Relaxed crystal structures

Cs2Zn3Se4 (Ibam), relaxed in r2SCAN+rVV10:
{"group": "Ibam", "cell": {"a": 5.999, "b": 11.758, "c": 14.314}, "sites": [["Cs", "8j", 0.2316, 0.3794, 0], ["Zn", "4a", 0, 0, 0.25], ["Zn", "8g", 0, 0.2715, 0.25], ["Se", "16k", 0.2237, 0.1318, 0.1528]]}

CsZn3AlSe5 (P2221), relaxed in r2SCAN+rVV10:
{"group": "P222_1", "cell": {"a": 15.898, "b": 5.627, "c": 5.628}, "sites": [["Cs", "2d", 0.5, 0.7443, 0.25], ["Zn", "2a", 0.0884, 0, 0], ["Zn", "2b", 0.9104, 0.5, 0], ["Zn", "2b", 0.2728, 0.5, 0], ["Al", "2a", 0.7298, 0, 0], ["Se", "2c", 0, 0.2524, 0.25], ["Se", "4e", 0.1779, 0.753, 0.2521], ["Se", "4e", 0.3546, 0.2421, 0.2567]]}

CsLuZn3Se5 (R3m), relaxed in r2SCAN+rVV10:
{"group": "R3m", "cell": {"a": 4.038, "c": 54.374}, "sites": [["Cs", "3a", 0, 0, 0.2845], ["Lu", "3a", 0, 0, 0.5408], ["Zn", "3a", 0, 0, 0.6829], ["Zn", "3a", 0, 0, 0.4086], ["Zn", "3a", 0, 0, 0.1346], ["Se", "3a", 0, 0, 0.0003], ["Se", "3a", 0, 0, 0.7277], ["Se", "3a", 0, 0, 0.4537], ["Se", "3a", 0, 0, 0.1796], ["Se", "3a", 0, 0, 0.9029]]}

CsYZn3Se5 (R3m), relaxed in r2SCAN+rVV10:
{"group": "R3m", "cell": {"a": 4.069, "c": 54.502}, "sites": [["Cs", "3a", 0, 0, 0.2845], ["Y", "3a", 0, 0, 0.5402], ["Zn", "3a", 0, 0, 0.6823], ["Zn", "3a", 0, 0, 0.4076], ["Zn", "3a", 0, 0, 0.1332], ["Se", "3a", 0, 0, 0.0001], ["Se", "3a", 0, 0, 0.727], ["Se", "3a", 0, 0, 0.4526], ["Se", "3a", 0, 0, 0.178], ["Se", "3a", 0, 0, 0.9032]]}

Cs2Zn2BeSe4 (C222), relaxed in r2SCAN+rVV10:
{"group": "C222", "cell": {"a": 5.879, "b": 14.139, "c": 5.86}, "sites": [["Cs", "4k", 0.25, 0.25, 0.7372], ["Be", "2a", 0, 0, 0], ["Zn", "2b", 0, 0.5, 0], ["Zn", "2d", 0, 0, 0.5], ["Se", "8l", 0.2276, 0.0934, 0.2266]]}

Cs2Zn2BeSe4 (Ibam), relaxed in r2SCAN+rVV10:
{"group": "Ibam", "cell": {"a": 5.911, "b": 11.299, "c": 14.346}, "sites": [["Cs", "8j", 0.2245, 0.3734, 0], ["Be", "4a", 0, 0, 0.25], ["Zn", "8g", 0, 0.2759, 0.25], ["Se", "16k", 0.2127, 0.1216, 0.1577]]}

Cs2Zn3Si2Se8 (C2), relaxed in r2SCAN+rVV10:
{"group": "C2", "cell": {"a": 5.482, "b": 25.655, "c": 5.49, "beta": 90}, "sites": [["Cs", "4c", 0.2407, 0.25, 0.25], ["Zn", "2a", 0, -0.0001, 0], ["Zn", "2b", 0, 0.1035, 0.5], ["Zn", "2a", 0, 0.3965, 0], ["Si", "2a", 0, 0.606, 0], ["Si", "2b", 0, 0.894, 0.5], ["Se", "4c", 0.2838, 0.0506, 0.2498], ["Se", "4c", 0.2505, 0.9494, 0.7155], ["Se", "4c", 0.2654, 0.1592, 0.7629], ["Se", "4c", 0.7655, 0.8408, 0.7372]]}

K2Zn3Si2Se8 (C2), relaxed in r2SCAN+rVV10:
{"group": "C2", "cell": {"a": 5.412, "b": 24.553, "c": 5.427, "beta": 90}, "sites": [["K", "4c", 0.245, 0.25, 0.2502], ["Zn", "2a", 0, 0, 0], ["Zn", "2b", 0, 0.1099, 0.5], ["Zn", "2a", 0, 0.3901, 0], ["Si", "2a", 0, 0.6119, 0], ["Si", "2b", 0, 0.8882, 0.5], ["Se", "4c", 0.2843, 0.0537, 0.2522], ["Se", "4c", 0.2524, 0.9463, 0.7159], ["Se", "4c", 0.265, 0.1687, 0.7644], ["Se", "4c", 0.7656, 0.8313, 0.736]]}

Cs2Zn3S4 (C222), relaxed in r2SCAN:
{"group": "C222", "cell": {"a": 5.737, "b": 13.99, "c": 5.733}, "sites": [["Cs", "4k", 0.25, 0.25, 0.7453], ["Zn", "2a", 0, 0, 0], ["Zn", "2b", 0, 0.5, 0], ["Zn", "2d", 0, 0, 0.5], ["S", "8l", 0.2419, 0.0918, 0.2416]]}
